Relaxed structures from a DFT study of one He atom in amorphous Si4O5N2

They can include metastable forms, forms that only their symmetry keeps from distorting, and reference structures, such as a clean host or a free molecule. Many lattices were held, and may come from another functional. Learned potentials proposed many of the starting structures, and made any amorphous part.

A cell of the film with one added He (1 He, 20 N, 50 O and 40 Si atoms), relaxed in r2SCAN+rVV10:
111
Lattice="11.5754 -0.0399 0.2041 -0.0436 11.2367 -0.0769 0.205 -0.0752 11.602" pbc="T T T"
N 1.149 5.136 0.274
O 4.811 6.017 0.339
Si 11.483 6.279 0.257
O 3.184 8.761 0.272
O 0.66 7.748 0.386
O 8.955 7.994 0.439
O 8.935 1.247 0.523
Si 10.394 0.543 0.691
O 6.296 0.98 0.996
Si 1.973 8.295 1.225
O 6.074 8.758 1.371
N 10.294 5.961 1.531
Si 2.423 0.087 1.767
Si 4.16 6.007 1.831
Si 1.828 5.391 1.901
Si 9.467 7.473 1.888
O 11.116 3.137 2.016
N 2.664 6.896 1.958
N 1.492 9.802 2
O 3.96 11.076 2.033
N 3.268 4.47 2.174
N 10.981 0.369 2.309
Si 5.311 0.807 2.282
N 1.915 1.645 2.441
O 10.497 8.677 2.41
Si 10.709 4.64 2.604
Si 0.187 1.885 2.668
O 4.665 2.233 2.719
Si 6.43 7.844 2.664
Si 11.447 9.978 2.731
O 5.361 6.603 2.753
N 8.1 7.317 2.899
Si 3.186 2.884 2.953
N 0.616 5.294 3.105
O 6.193 0.113 3.426
O 9.649 4.293 3.811
N 6.505 8.735 4.154
O 11.552 10.088 4.347
N 11.426 2.337 4.51
Si 8.048 8.01 4.488
N 2.746 3.071 4.607
O 9.096 9.216 4.623
Si 6.236 10.344 4.609
Si 0.551 5.828 4.735
O 8.668 1.97 4.799
Si 9.864 3.071 4.881
Si 1.127 2.995 5.265
O 10.629 6.48 5.292
Si 10.326 9.938 5.361
N 1.359 7.117 5.517
O 4.949 10.427 5.582
O 7.383 11.009 5.557
O 0.705 4.517 5.672
O 8.103 6.979 5.725
He 4.898 6.455 5.758
O 9.988 0.118 6.042
Si 8.546 0.85 5.996
O 4.561 1.703 6.117
Si 3.318 2.715 6.203
O 9.833 3.558 6.439
Si 11.337 7.484 6.392
O 10.714 8.947 6.551
N 1.699 2.279 6.723
Si 4.818 0.288 6.832
Si 1.879 7.207 7.152
O 2.602 8.635 7.201
O 3.796 3.857 7.254
Si 7.994 6.654 7.3
N 8.424 1.543 7.552
O 7.192 5.273 7.556
O 3.456 11.078 7.553
O 2.807 6.108 7.802
N 0.274 7.244 7.809
O 6.013 0.395 7.921
Si 9.559 2.814 7.877
O 7.113 7.862 7.889
O 9.39 6.569 8.119
Si 3.433 9.586 8.146
Si 1.031 2.435 8.298
O 4.956 9.077 8.327
O 10.979 2.314 8.449
O 6.325 2.938 8.448
Si 2.997 4.644 8.424
Si 7.025 1.475 8.543
Si 7.219 4.237 8.807
Si 5.892 7.927 8.919
O 8.786 3.769 8.956
N 1.548 3.909 9.04
Si 10.553 7.188 9.112
O 1.627 1.219 9.225
O 5.028 6.6 9.179
O 2.792 9.639 9.603
O 9.87 8.581 9.67
N 3.679 4.652 10.012
O 7.376 1.24 10.107
O 6.573 4.833 10.169
Si 5.088 5.502 10.389
O 10.992 6.282 10.402
O 6.523 8.102 10.398
Si 2.18 4.095 10.68
Si 1.704 1.256 10.843
Si 3.521 10.021 10.982
O 5.144 10.229 11
Si 9.335 9.211 11.079
O 2.373 2.644 11.347
N 7.873 10.14 11.263
O 11.717 1.288 11.486
Si 6.405 9.286 11.468
N 2.639 0.083 11.638
Si 7.724 0.6 11.551
O 10.503 10.207 11.595

A cell of the film with one added He (1 He, 20 N, 50 O and 40 Si atoms), relaxed in r2SCAN+rVV10:
111
Lattice="11.5754 -0.0399 0.2041 -0.0436 11.2367 -0.0769 0.205 -0.0752 11.602" pbc="T T T"
N 1.148 5.136 0.273
O 4.811 6.018 0.339
Si 11.482 6.279 0.257
O 3.183 8.761 0.271
O 0.659 7.748 0.385
O 8.955 7.994 0.439
O 8.935 1.248 0.523
Si 10.395 0.543 0.691
O 6.296 0.98 0.995
Si 1.972 8.295 1.225
O 6.074 8.757 1.372
N 10.294 5.961 1.531
Si 2.423 0.087 1.766
Si 4.159 6.007 1.831
Si 1.827 5.391 1.9
Si 9.466 7.473 1.888
O 11.115 3.137 2.016
N 2.662 6.896 1.958
N 1.491 9.803 2
O 3.96 11.075 2.033
N 3.267 4.47 2.173
N 10.981 0.369 2.308
Si 5.311 0.806 2.282
N 1.915 1.645 2.44
O 10.496 8.677 2.41
Si 10.708 4.64 2.604
Si 0.186 1.886 2.667
O 4.665 2.233 2.718
Si 6.428 7.844 2.665
Si 11.446 9.978 2.731
O 5.358 6.604 2.755
N 8.099 7.317 2.899
Si 3.186 2.884 2.952
N 0.616 5.294 3.104
O 6.193 0.111 3.426
O 9.648 4.292 3.81
N 6.504 8.733 4.156
O 11.551 10.088 4.347
N 11.425 2.337 4.51
Si 8.048 8.009 4.489
N 2.745 3.071 4.606
O 9.095 9.215 4.623
Si 6.235 10.343 4.609
He 6.252 4.26 4.717
Si 0.551 5.828 4.733
O 8.668 1.969 4.798
Si 9.863 3.071 4.881
Si 1.126 2.996 5.264
O 10.629 6.48 5.292
Si 10.325 9.937 5.362
N 1.359 7.117 5.515
O 4.949 10.427 5.582
O 7.382 11.009 5.557
O 0.705 4.518 5.671
O 8.104 6.978 5.726
O 9.987 0.118 6.043
Si 8.545 0.85 5.996
O 4.56 1.703 6.115
Si 3.318 2.715 6.202
O 9.832 3.558 6.439
Si 11.337 7.483 6.391
O 10.714 8.946 6.551
N 1.699 2.279 6.722
Si 4.818 0.288 6.832
Si 1.88 7.207 7.149
O 2.602 8.635 7.201
O 3.798 3.855 7.254
Si 7.994 6.655 7.301
N 8.424 1.544 7.551
O 7.191 5.274 7.558
O 3.456 11.079 7.552
O 2.812 6.108 7.794
N 0.275 7.242 7.808
O 6.012 0.396 7.921
Si 9.559 2.814 7.877
O 7.113 7.863 7.889
O 9.391 6.57 8.119
Si 3.433 9.586 8.146
Si 1.031 2.436 8.297
O 4.956 9.079 8.328
O 10.978 2.315 8.448
O 6.325 2.939 8.449
Si 2.998 4.644 8.422
Si 7.025 1.476 8.543
Si 7.219 4.238 8.808
Si 5.893 7.928 8.92
O 8.786 3.769 8.957
N 1.549 3.911 9.038
Si 10.554 7.189 9.111
O 1.627 1.22 9.225
O 5.028 6.602 9.18
O 2.792 9.639 9.603
O 9.871 8.581 9.67
N 3.678 4.654 10.01
O 7.375 1.239 10.107
O 6.572 4.833 10.17
Si 5.088 5.503 10.39
O 10.992 6.282 10.401
O 6.525 8.103 10.398
Si 2.18 4.096 10.678
Si 1.704 1.257 10.843
Si 3.521 10.021 10.982
O 5.145 10.229 11.001
Si 9.335 9.212 11.078
O 2.373 2.646 11.346
N 7.873 10.14 11.264
O 11.717 1.289 11.486
Si 6.406 9.286 11.469
N 2.639 0.084 11.638
Si 7.724 0.6 11.551
O 10.503 10.208 11.595

A cell of the film with one added He (1 He, 20 N, 50 O and 40 Si atoms), relaxed in r2SCAN+rVV10:
111
Lattice="11.5754 -0.0399 0.2041 -0.0436 11.2367 -0.0769 0.205 -0.0752 11.602" pbc="T T T"
N 1.15 5.135 0.272
O 4.815 6.014 0.339
Si 11.484 6.278 0.256
O 3.186 8.76 0.27
O 0.662 7.747 0.385
O 8.956 7.992 0.438
O 8.937 1.246 0.526
Si 10.396 0.541 0.69
O 6.297 0.983 0.992
Si 1.976 8.294 1.224
O 6.074 8.755 1.372
N 10.296 5.96 1.53
He 7.133 4.093 1.643
Si 2.425 0.086 1.765
Si 4.163 6.005 1.831
Si 1.83 5.39 1.899
Si 9.468 7.471 1.887
O 11.119 3.136 2.015
N 2.666 6.895 1.956
N 1.494 9.801 2
O 3.962 11.076 2.03
N 3.27 4.468 2.172
N 10.985 0.368 2.307
Si 5.313 0.807 2.279
N 1.918 1.644 2.44
O 10.498 8.676 2.408
Si 10.712 4.639 2.603
Si 0.19 1.885 2.667
O 4.668 2.233 2.719
Si 6.431 7.842 2.665
Si 11.449 9.976 2.729
O 5.362 6.6 2.755
N 8.102 7.315 2.899
Si 3.189 2.883 2.952
N 0.619 5.294 3.104
O 6.196 0.109 3.421
O 9.652 4.292 3.809
N 6.507 8.732 4.155
O 11.554 10.087 4.346
N 11.429 2.337 4.509
Si 8.05 8.008 4.488
N 2.748 3.07 4.606
O 9.098 9.213 4.623
Si 6.239 10.342 4.606
Si 0.554 5.828 4.733
O 8.67 1.971 4.796
Si 9.867 3.071 4.88
Si 1.129 2.995 5.263
O 10.631 6.48 5.292
Si 10.328 9.937 5.36
N 1.362 7.117 5.516
O 4.952 10.428 5.579
O 7.385 11.009 5.553
O 0.708 4.517 5.67
O 8.106 6.977 5.726
O 9.99 0.118 6.039
Si 8.548 0.85 5.992
O 4.564 1.703 6.115
Si 3.321 2.715 6.202
O 9.835 3.558 6.438
Si 11.34 7.484 6.392
O 10.718 8.947 6.551
N 1.702 2.278 6.721
Si 4.822 0.287 6.83
Si 1.883 7.206 7.149
O 2.607 8.633 7.2
O 3.8 3.853 7.255
Si 7.997 6.652 7.3
N 8.426 1.544 7.548
O 7.195 5.271 7.557
O 3.46 11.078 7.551
O 2.814 6.106 7.794
N 0.278 7.243 7.809
O 6.017 0.394 7.919
Si 9.562 2.814 7.876
O 7.116 7.86 7.891
O 9.394 6.569 8.118
Si 3.437 9.585 8.145
Si 1.034 2.435 8.296
O 4.96 9.078 8.328
O 10.981 2.313 8.446
O 6.327 2.936 8.45
Si 3 4.643 8.422
Si 7.03 1.474 8.541
Si 7.222 4.236 8.808
Si 5.895 7.926 8.92
O 8.789 3.766 8.957
N 1.551 3.91 9.038
Si 10.556 7.188 9.111
O 1.629 1.219 9.223
O 5.03 6.601 9.181
O 2.795 9.639 9.601
O 9.872 8.58 9.67
N 3.68 4.652 10.011
O 7.384 1.237 10.104
O 6.574 4.831 10.168
Si 5.09 5.501 10.389
O 10.994 6.281 10.401
O 6.526 8.102 10.399
Si 2.182 4.095 10.678
Si 1.704 1.255 10.841
Si 3.523 10.02 10.98
O 5.146 10.229 11
Si 9.336 9.21 11.079
O 2.373 2.644 11.345
N 7.874 10.139 11.265
O 11.716 1.287 11.482
Si 6.407 9.285 11.47
N 2.639 0.083 11.637
Si 7.727 0.6 11.55
O 10.504 10.206 11.595

A cell of the film with one added He (1 He, 20 N, 50 O and 40 Si atoms), relaxed in r2SCAN+rVV10:
111
Lattice="11.5754 -0.0399 0.2041 -0.0436 11.2367 -0.0769 0.205 -0.0752 11.602" pbc="T T T"
N 1.148 5.137 0.275
O 4.814 6.017 0.341
Si 11.481 6.278 0.259
O 3.183 8.761 0.27
O 0.659 7.748 0.385
O 8.952 7.992 0.444
O 8.938 1.246 0.521
Si 10.397 0.539 0.689
O 6.298 0.979 0.998
Si 1.973 8.295 1.224
O 6.072 8.756 1.374
N 10.293 5.96 1.533
Si 2.425 0.086 1.768
Si 4.16 6.006 1.832
Si 1.827 5.391 1.901
Si 9.466 7.471 1.892
O 11.117 3.135 2.016
N 2.663 6.896 1.957
N 1.492 9.802 2
O 3.962 11.074 2.036
N 3.267 4.47 2.175
N 10.982 0.367 2.308
Si 5.312 0.806 2.284
N 1.916 1.643 2.442
O 10.498 8.674 2.411
Si 10.709 4.637 2.605
Si 0.187 1.883 2.668
O 4.666 2.233 2.719
Si 6.427 7.843 2.667
Si 11.447 9.976 2.731
O 5.358 6.602 2.758
N 8.098 7.315 2.901
Si 3.187 2.884 2.953
N 0.616 5.292 3.106
O 6.195 0.113 3.429
O 9.649 4.289 3.811
N 6.502 8.733 4.158
O 11.552 10.086 4.348
N 11.427 2.335 4.51
Si 8.046 8.011 4.489
N 2.747 3.07 4.608
O 9.093 9.218 4.618
Si 6.236 10.344 4.611
Si 0.551 5.826 4.735
O 8.669 1.967 4.801
Si 9.865 3.068 4.882
Si 1.128 2.994 5.265
O 10.626 6.472 5.293
Si 10.323 9.934 5.359
N 1.355 7.117 5.518
O 4.949 10.43 5.583
O 7.383 11.007 5.561
O 0.706 4.516 5.672
O 8.104 6.981 5.728
O 9.989 0.115 6.042
Si 8.547 0.848 5.998
O 4.563 1.706 6.12
Si 3.319 2.718 6.205
O 9.834 3.556 6.44
Si 11.332 7.477 6.393
O 10.703 8.938 6.547
N 1.701 2.281 6.724
Si 4.819 0.29 6.834
Si 1.876 7.21 7.151
O 2.595 8.64 7.202
O 3.797 3.859 7.256
Si 7.992 6.654 7.301
N 8.428 1.541 7.555
O 7.188 5.273 7.556
O 3.456 11.081 7.553
O 2.812 6.113 7.796
N 0.271 7.243 7.811
O 6.015 0.395 7.923
Si 9.561 2.814 7.879
O 7.113 7.863 7.892
O 9.39 6.564 8.118
Si 3.431 9.588 8.146
Si 1.036 2.443 8.3
O 4.953 9.077 8.327
O 6.327 2.937 8.448
Si 2.999 4.65 8.424
Si 7.028 1.474 8.545
O 10.982 2.321 8.453
He 11.172 10.716 8.617
Si 7.219 4.237 8.806
Si 5.892 7.928 8.921
O 8.786 3.77 8.956
N 1.549 3.918 9.04
Si 10.55 7.183 9.114
O 1.641 1.233 9.228
O 5.029 6.601 9.181
O 2.791 9.643 9.603
O 9.859 8.569 9.675
N 3.679 4.656 10.012
O 7.377 1.238 10.109
O 6.573 4.832 10.169
Si 5.09 5.503 10.392
O 10.99 6.277 10.403
O 6.523 8.103 10.4
Si 2.181 4.099 10.681
Si 1.709 1.26 10.846
Si 3.522 10.022 10.982
O 5.145 10.23 11.002
Si 9.332 9.208 11.082
N 7.872 10.139 11.267
O 2.373 2.651 11.352
O 11.72 1.283 11.483
Si 6.404 9.286 11.471
N 2.643 0.087 11.64
Si 7.726 0.599 11.553
O 10.503 10.204 11.592

A cell of the film with one added He (1 He, 20 N, 50 O and 40 Si atoms), relaxed in r2SCAN+rVV10:
111
Lattice="11.5754 -0.0399 0.2041 -0.0436 11.2367 -0.0769 0.205 -0.0752 11.602" pbc="T T T"
N 1.144 5.121 0.266
O 4.809 5.997 0.331
Si 11.479 6.265 0.251
O 3.183 8.745 0.264
O 0.658 7.733 0.378
O 8.95 7.977 0.432
O 8.933 1.227 0.518
Si 10.392 0.521 0.687
O 6.293 0.963 0.987
Si 1.972 8.279 1.217
O 6.069 8.742 1.364
N 10.291 5.946 1.525
Si 2.422 0.07 1.759
Si 4.157 5.988 1.822
Si 1.824 5.375 1.893
N 2.661 6.879 1.949
Si 9.463 7.456 1.881
O 11.117 3.119 2.01
N 1.49 9.786 1.993
O 3.959 11.058 2.025
N 3.263 4.452 2.166
N 10.979 0.35 2.305
Si 5.309 0.79 2.274
N 1.913 1.626 2.433
O 10.495 8.659 2.402
Si 10.707 4.623 2.596
Si 0.185 1.867 2.661
O 4.662 2.216 2.71
O 5.356 6.586 2.745
Si 6.424 7.828 2.656
Si 11.445 9.958 2.726
Si 3.183 2.867 2.945
N 8.095 7.302 2.891
N 0.613 5.277 3.097
O 6.191 0.097 3.418
O 9.646 4.272 3.8
N 6.497 8.717 4.148
O 11.551 10.065 4.343
N 11.424 2.318 4.503
Si 8.043 7.997 4.479
N 2.743 3.051 4.6
O 9.089 9.205 4.606
Si 6.231 10.328 4.601
Si 0.547 5.81 4.727
O 8.665 1.95 4.789
Si 9.861 3.051 4.87
Si 1.124 2.977 5.257
O 10.622 6.455 5.285
Si 10.319 9.918 5.352
N 1.35 7.102 5.508
O 4.944 10.415 5.574
O 7.378 10.99 5.55
O 0.705 4.5 5.664
O 8.102 6.971 5.719
O 9.985 0.1 6.033
Si 8.543 0.831 5.987
O 4.559 1.69 6.117
Si 3.314 2.7 6.197
O 9.83 3.54 6.427
Si 11.326 7.462 6.384
O 10.695 8.922 6.541
N 1.696 2.262 6.716
Si 4.816 0.273 6.828
Si 1.872 7.195 7.142
O 3.789 3.845 7.245
O 2.592 8.625 7.192
Si 7.988 6.642 7.293
N 8.421 1.525 7.542
O 7.181 5.262 7.543
O 3.453 11.065 7.548
O 2.804 6.098 7.791
N 0.267 7.228 7.801
O 6.012 0.375 7.917
Si 9.554 2.798 7.864
O 7.108 7.85 7.884
O 9.384 6.553 8.112
Si 3.426 9.571 8.138
Si 1.026 2.421 8.29
O 4.948 9.059 8.319
O 10.973 2.301 8.442
O 6.318 2.919 8.433
Si 2.99 4.633 8.414
Si 7.023 1.458 8.535
Si 7.209 4.222 8.789
O 8.776 3.756 8.935
Si 5.886 7.911 8.913
N 1.542 3.896 9.031
Si 10.547 7.174 9.104
O 1.621 1.205 9.218
O 5.023 6.584 9.171
O 2.786 9.622 9.596
O 9.863 8.566 9.662
N 3.672 4.638 10.002
O 7.376 1.228 10.099
O 6.566 4.813 10.155
Si 5.083 5.484 10.38
O 10.988 6.271 10.395
O 6.517 8.085 10.392
Si 2.174 4.08 10.671
Si 1.7 1.239 10.836
Si 3.518 10.004 10.973
O 5.141 10.214 10.99
He 10.25 3.608 11.134
Si 9.329 9.194 11.071
O 2.366 2.63 11.338
N 7.868 10.124 11.253
Si 7.722 0.584 11.542
O 11.715 1.264 11.482
Si 6.401 9.27 11.46
N 2.638 0.068 11.63
O 10.499 10.187 11.59

A cell of the film with one added He (1 He, 20 N, 50 O and 40 Si atoms), relaxed in r2SCAN+rVV10:
111
Lattice="11.5754 -0.0399 0.2041 -0.0436 11.2367 -0.0769 0.205 -0.0752 11.602" pbc="T T T"
N 2.424 0.189 0.056
N 1.129 5.163 0.288
Si 11.462 6.304 0.273
O 3.165 8.786 0.28
O 4.798 6.036 0.353
O 0.641 7.773 0.399
O 8.923 1.271 0.537
O 8.935 8.018 0.456
Si 10.382 0.564 0.704
O 6.282 1.004 1.014
Si 1.956 8.318 1.236
O 6.052 8.781 1.383
N 10.275 5.983 1.548
Si 2.411 0.109 1.785
Si 4.142 6.028 1.844
Si 1.81 5.414 1.914
Si 9.447 7.495 1.904
O 11.102 3.157 2.03
N 2.646 6.919 1.968
N 1.477 9.825 2.015
O 3.948 11.097 2.055
N 3.249 4.494 2.189
N 10.969 0.39 2.321
Si 5.297 0.832 2.3
O 10.482 8.697 2.423
N 1.901 1.667 2.457
Si 10.691 4.659 2.619
Si 0.173 1.906 2.682
O 4.65 2.259 2.732
Si 6.407 7.869 2.678
Si 11.432 9.998 2.746
O 5.34 6.627 2.768
N 8.078 7.342 2.912
Si 3.171 2.908 2.968
N 0.599 5.314 3.119
O 6.181 0.142 3.447
O 9.633 4.304 3.825
N 6.479 8.76 4.169
O 11.535 10.106 4.363
N 11.413 2.354 4.525
Si 8.026 8.042 4.498
N 2.733 3.089 4.623
O 9.068 9.256 4.611
Si 6.218 10.37 4.627
Si 0.534 5.843 4.749
O 8.655 1.983 4.819
Si 9.851 3.085 4.897
Si 1.114 3.012 5.28
O 10.604 6.476 5.309
Si 10.301 9.954 5.368
N 1.329 7.14 5.531
O 4.93 10.459 5.598
O 7.364 11.028 5.581
O 0.697 4.535 5.687
O 8.092 7.018 5.74
Si 8.533 0.866 6.018
O 9.973 0.131 6.065
O 4.551 1.736 6.143
Si 3.305 2.744 6.221
Si 11.302 7.489 6.405
O 9.825 3.57 6.456
O 10.658 8.942 6.549
N 1.687 2.302 6.741
Si 4.803 0.316 6.852
Si 1.851 7.239 7.164
O 2.564 8.672 7.215
O 3.775 3.892 7.268
Si 7.972 6.684 7.312
N 8.413 1.56 7.573
O 7.174 5.298 7.564
O 3.436 11.108 7.567
O 2.788 6.146 7.813
N 0.246 7.267 7.823
O 5.997 0.416 7.943
Si 9.548 2.831 7.896
O 7.086 7.89 7.899
O 9.365 6.593 8.135
Si 3.405 9.616 8.159
Si 1.021 2.466 8.316
O 4.925 9.099 8.34
He 0.124 10.449 8.326
Si 2.976 4.681 8.437
O 10.967 2.332 8.472
O 6.312 2.961 8.456
Si 7.012 1.498 8.561
Si 7.204 4.262 8.814
Si 5.869 7.954 8.932
O 8.771 3.793 8.966
N 1.528 3.946 9.054
Si 10.528 7.212 9.129
O 1.635 1.263 9.246
O 5.01 6.625 9.194
O 2.768 9.674 9.618
O 9.842 8.602 9.687
N 3.659 4.682 10.024
O 7.359 1.268 10.126
O 6.556 4.855 10.177
Si 5.072 5.525 10.403
O 10.969 6.306 10.418
O 6.505 8.132 10.408
Si 2.162 4.125 10.694
Si 1.696 1.288 10.864
Si 3.504 10.049 10.995
O 5.127 10.256 11.013
Si 9.314 9.235 11.095
N 7.855 10.165 11.28
O 2.356 2.679 11.371
O 11.705 1.307 11.496
Si 6.386 9.313 11.482
Si 7.71 0.625 11.569
O 10.486 10.229 11.607

A cell of the film with one added He (1 He, 20 N, 50 O and 40 Si atoms), relaxed in r2SCAN+rVV10:
111
Lattice="11.6314 -0.2561 0.1706 -0.2457 10.8403 -0.216 0.1691 -0.2202 11.2723" pbc="T T T"
Si 8.264 3.305 0.135
O 3.532 6.306 0.116
O 6.788 9.881 0.193
N 11.214 9.067 0.445
N 8.324 8.071 0.643
O 2.014 8.178 0.836
O 5.25 1.012 0.852
O 7.91 4.721 0.881
O 10.81 0.748 0.968
O 5.394 4.917 1.017
N 2.616 1.886 1.255
O 8.942 2.4 1.304
Si 9.832 8.466 1.321
Si 3.001 7.057 1.46
Si 0.611 8.665 1.494
Si 7.587 9.438 1.573
O 0.091 3.078 1.832
Si 4.085 1.353 1.933
Si 6.727 4.994 1.93
Si 10.361 1.901 1.974
N 10.854 7.415 2.214
Si 1.543 2.594 2.435
O 4.263 7.542 2.393
N 9.075 9.7 2.352
O 2.058 6.269 2.495
O 6.673 6.451 2.629
O 6.438 9.673 2.674
O 4.524 2.61 2.843
N 1.063 9.54 2.856
O 3.761 0.106 2.962
O 6.784 3.882 3.096
O 2.032 3.877 3.314
Si 5.332 6.905 3.438
N 1.404 1.36 3.614
N 10.174 1.367 3.583
Si 1.435 5.324 3.643
Si 2.335 -0.092 3.726
O 6.607 1.355 3.653
O 11.439 5.164 3.673
Si 10.667 6.601 3.698
Si 5.836 2.756 3.752
Si 9.604 -0.237 3.99
Si 6.716 -0.164 4.155
O 4.673 5.605 4.204
O 9.122 6.356 4.177
Si 0.329 9.395 4.428
Si 11.55 1.109 4.634
O 5.896 7.864 4.603
N 10.737 10.315 4.771
N 7.956 10.555 4.778
N 11.513 7.539 4.897
O 5.23 10.31 4.894
N 1.803 10.089 5.147
O 1.713 5.856 5.181
N 5.408 3.193 5.357
Si 5.378 4.934 5.523
O 6.87 5.549 5.527
Si 8.449 5.803 5.558
O 0.122 2.326 5.741
Si 5.282 8.886 5.671
O 9.111 4.365 5.871
Si 0.765 6.959 5.937
O 3.796 8.438 5.987
O 9.091 1.871 6.387
Si 8.194 0.549 6.502
Si 2.502 9.27 6.492
O 6.726 1.186 6.705
Si 5.409 2.116 6.714
O 8.768 6.818 6.784
O 4.622 5.371 6.887
O 1.496 8.058 6.866
O 6.135 9.012 7.017
O 4.235 1.036 7.062
Si 9.065 3.326 7.093
O 11.294 6.084 7.106
Si 11.546 2 7.516
N 8.314 10.467 7.697
O 11.146 0.431 7.833
Si 10.043 6.895 7.787
O 2.92 9.963 7.928
N 10.481 3.27 7.994
O 10.306 8.499 7.991
O 1.309 2.671 8.069
N 5.334 3.079 8.088
O 7.873 3.733 8.145
Si 9.93 10.098 8.235
Si 4.505 4.569 8.3
Si 6.859 9.715 8.289
Si 4.242 0.283 8.541
O 2.955 4.63 8.715
He 4.108 7.567 8.852
Si 6.589 3.53 9.148
O 9.818 5.873 9.067
N 5.887 -0.085 9.211
Si 1.651 3.807 9.189
O 7.406 8.473 9.208
Si 10.487 4.375 9.313
O 0.423 4.812 9.521
N 5.608 4.946 9.58
O 10.149 10.276 9.826
N 3.96 1.215 9.974
O 9.618 3.581 10.43
O 1.38 0.362 10.487
Si 5.677 1.092 10.531
N 6.978 2.441 10.476
O 1.926 2.996 10.537
Si 2.5 1.516 10.844
Si 7.257 8.164 10.778
Si 11.323 10.36 10.947
Si 5.248 5.713 11.05
O 6.077 7.108 11.063

A cell of the film with one added He (1 He, 20 N, 50 O and 40 Si atoms), relaxed in r2SCAN+rVV10:
111
Lattice="11.6314 -0.2561 0.1706 -0.2457 10.8403 -0.216 0.1691 -0.2202 11.2723" pbc="T T T"
Si 8.269 3.305 0.134
O 3.538 6.317 0.116
O 6.798 9.885 0.19
N 11.221 9.068 0.443
N 8.33 8.073 0.642
O 2.025 8.189 0.846
O 5.257 1.014 0.851
O 7.915 4.721 0.881
O 10.817 0.749 0.966
O 5.399 4.924 1.014
N 2.621 1.885 1.252
O 8.947 2.399 1.302
Si 9.839 8.467 1.319
Si 3.01 7.065 1.464
Si 0.618 8.669 1.495
Si 7.595 9.441 1.571
O 0.096 3.079 1.829
Si 4.089 1.353 1.931
Si 6.732 4.996 1.928
Si 10.366 1.901 1.971
N 10.86 7.416 2.212
Si 1.548 2.596 2.432
O 4.274 7.548 2.396
N 9.082 9.701 2.351
O 2.068 6.274 2.497
O 6.681 6.452 2.628
O 6.444 9.676 2.671
O 4.527 2.61 2.843
N 1.063 9.547 2.857
O 3.766 0.106 2.96
O 6.786 3.884 3.094
O 2.038 3.88 3.308
Si 5.343 6.908 3.439
N 1.409 1.364 3.613
N 10.18 1.369 3.58
Si 1.442 5.326 3.64
Si 2.339 -0.088 3.725
O 6.611 1.358 3.653
O 11.446 5.166 3.669
Si 10.673 6.603 3.696
Si 5.839 2.758 3.752
Si 9.61 -0.235 3.989
Si 6.721 -0.162 4.152
O 4.681 5.609 4.204
O 9.128 6.357 4.176
Si 0.334 9.398 4.43
Si 11.556 1.112 4.633
O 5.91 7.866 4.602
N 10.743 10.318 4.773
N 7.961 10.558 4.776
N 11.518 7.541 4.894
O 5.237 10.311 4.893
N 1.811 10.092 5.146
O 1.717 5.855 5.179
N 5.412 3.195 5.357
Si 5.384 4.936 5.523
O 6.877 5.55 5.528
Si 8.456 5.805 5.557
O 0.127 2.329 5.739
Si 5.29 8.887 5.669
O 9.118 4.366 5.87
Si 0.771 6.96 5.933
O 3.805 8.436 5.979
O 9.095 1.874 6.385
Si 8.199 0.552 6.5
Si 2.513 9.269 6.487
O 6.731 1.189 6.705
Si 5.414 2.117 6.714
O 8.776 6.819 6.783
O 4.627 5.375 6.886
O 1.502 8.061 6.855
O 6.14 9.014 7.018
O 4.241 1.036 7.064
Si 9.069 3.328 7.091
O 11.303 6.086 7.106
Si 11.551 2.001 7.514
N 8.322 10.468 7.694
O 11.152 0.433 7.832
Si 10.051 6.896 7.786
O 2.936 9.953 7.926
N 10.485 3.271 7.994
O 10.315 8.5 7.989
O 1.314 2.67 8.068
N 5.338 3.082 8.088
O 7.878 3.736 8.143
Si 9.937 10.099 8.233
Si 4.509 4.572 8.299
Si 6.867 9.717 8.287
Si 4.252 0.279 8.541
O 2.959 4.631 8.713
Si 6.594 3.533 9.148
O 9.825 5.875 9.067
N 5.896 -0.084 9.21
Si 1.656 3.807 9.187
O 7.418 8.476 9.206
Si 10.492 4.375 9.312
O 0.427 4.808 9.52
He 1.77 7.377 9.466
N 5.611 4.95 9.579
O 10.155 10.276 9.824
N 3.967 1.212 9.972
O 9.621 3.583 10.429
O 1.386 0.362 10.483
Si 5.683 1.093 10.53
N 6.982 2.443 10.475
O 1.935 2.996 10.535
Si 2.507 1.515 10.842
Si 7.266 8.168 10.776
Si 11.33 10.36 10.945
Si 5.252 5.72 11.047
O 6.082 7.115 11.057
